Relaxed surfaces of MgCo2P2 (I4/mmm)

Miller indices refer to the conventional cell with roughly a = 3.7 Å, c = 9.1 Å. A slab's termination, or an adsorbate's site, needn't be the most stable one. Unless it was free, the lattice is the bulk crystal's, which may come from another functional.

A (001) slab (4 Co, 2 Mg and 4 P atoms, net moment 0.2 μB), relaxed in RPBE with the first 6 atoms held:
10
Lattice="3.8273 0 0 0 3.8273 0 0 0 22.2464" pbc="T T F"
Mg 0 0 6.219
P 1.914 1.914 6.812
Co 1.914 0 8.17
Co 0 1.914 8.17
P 0 0 9.315
Mg 1.914 1.914 10.431
P 0 0 11.588
Co 1.914 0 12.687
Co 0 1.914 12.687
P 1.914 1.914 13.821

A (001) slab with C added as an adsorbate (1 C, 8 Co, 4 Mg and 8 P atoms, net moment 0.1 μB), relaxed in RPBE with the first 12 atoms held:
21
Lattice="3.8273 3.8273 0 -3.8273 3.8273 0 0 0 22.2464" pbc="T T F"
Mg 0 0 6.219
Mg 0 3.827 6.219
P -1.914 1.914 6.812
P 1.914 1.914 6.812
Co 0 1.914 8.17
Co -1.914 3.827 8.17
Co 1.914 3.827 8.17
Co 0 5.741 8.17
P 0 0 9.315
P 0 3.827 9.315
Mg -1.914 1.914 10.431
Mg 1.914 1.914 10.431
P 0.014 3.841 11.586
P 3.805 3.805 11.581
Co -0.051 1.912 12.662
Co -1.915 3.776 12.662
Co 1.901 3.854 12.74
Co 0.027 5.729 12.74
C -1.805 2.022 13.48
P 1.874 1.874 13.788
P 1.143 4.97 14.67

A (001) slab with C added as an adsorbate (1 C, 8 Co, 4 Mg and 8 P atoms), relaxed in RPBE with the first 12 atoms held:
21
Lattice="3.8273 3.8273 0 -3.8273 3.8273 0 0 0 22.2464" pbc="T T F"
P -1.914 1.914 5.959
P 1.914 1.914 5.959
Co 0 1.914 7.091
Co -1.914 3.827 7.091
Co 1.914 3.827 7.091
Co 0 5.741 7.091
P 0 0 8.2
P 0 3.827 8.2
Mg -1.914 1.914 9.315
Mg 1.914 1.914 9.315
P 0 0 10.431
P 0 3.827 10.431
Co -0.028 1.913 11.547
Co -1.914 3.816 11.494
Co 0.028 5.74 11.547
Co 1.914 3.811 11.626
P 1.914 1.915 12.741
P 1.914 5.673 12.939
Mg -3.698 3.829 13.746
Mg -0.129 3.829 13.746
C -1.914 5.052 14.312

A (001) slab with C added as an adsorbate (1 C, 8 Co, 4 Mg and 8 P atoms, net moment 0.4 μB), relaxed in RPBE with the first 12 atoms held:
21
Lattice="3.8273 3.8273 0 -3.8273 3.8273 0 0 0 22.2464" pbc="T T F"
P -1.914 1.914 5.959
P 1.914 1.914 5.959
Co 0 1.914 7.091
Co -1.914 3.827 7.091
Co 1.914 3.827 7.091
Co 0 5.741 7.091
P 0 0 8.2
P 0 3.827 8.2
Mg -1.914 1.914 9.315
Mg 1.914 1.914 9.315
P 0 0 10.431
P 0 3.827 10.431
Co 1.913 3.857 11.518
Co 0.03 5.741 11.518
Co -0.013 1.914 11.581
Co -1.913 3.814 11.581
P 1.912 1.912 12.716
P -1.882 1.945 12.968
Mg 3.733 3.733 13.808
Mg 0.09 3.917 13.838
C 2.164 2.164 14.389

A (001) slab (8 Co, 4 Mg and 8 P atoms, net moment 0.4 μB), relaxed in RPBE with the first 12 atoms held:
20
Lattice="3.8273 3.8273 0 -3.8273 3.8273 0 0 0 22.2464" pbc="T T F"
Mg 0 0 6.219
Mg 0 3.827 6.219
P -1.914 1.914 6.812
P 1.914 1.914 6.812
Co 0 1.914 8.17
Co -1.914 3.827 8.17
Co 1.914 3.827 8.17
Co 0 5.741 8.17
P 0 0 9.315
P 0 3.827 9.315
Mg -1.914 1.914 10.431
Mg 1.914 1.914 10.431
P 0.001 3.828 11.587
P 3.826 3.826 11.587
Co 0 1.914 12.687
Co -1.914 3.828 12.687
Co 1.914 3.827 12.688
Co 0 5.741 12.688
P -1.914 1.913 13.82
P 1.914 1.914 13.822

A (001) slab with CH3 added as an adsorbate (1 C, 8 Co, 3 H, 4 Mg and 8 P atoms, net moment 0.6 μB), relaxed in RPBE with the first 12 atoms held:
24
Lattice="3.8273 3.8273 0 -3.8273 3.8273 0 0 0 22.2464" pbc="T T F"
Mg 0 0 6.219
Mg 0 3.827 6.219
P -1.914 1.914 6.812
P 1.914 1.914 6.812
Co 0 1.914 8.17
Co -1.914 3.827 8.17
Co 1.914 3.827 8.17
Co 0 5.741 8.17
P 0 0 9.315
P 0 3.827 9.315
Mg -1.914 1.914 10.431
Mg 1.914 1.914 10.431
P -3.826 3.827 11.588
P -0.001 3.827 11.588
Co 0.012 1.913 12.702
Co -1.914 3.84 12.704
Co 1.914 3.815 12.7
Co -0.012 5.74 12.702
P 1.914 5.739 13.79
P 1.914 1.919 13.907
C 1.914 1.939 15.771
H 1.017 2.461 16.128
H -1.914 4.735 16.147
H -1.017 6.289 16.128
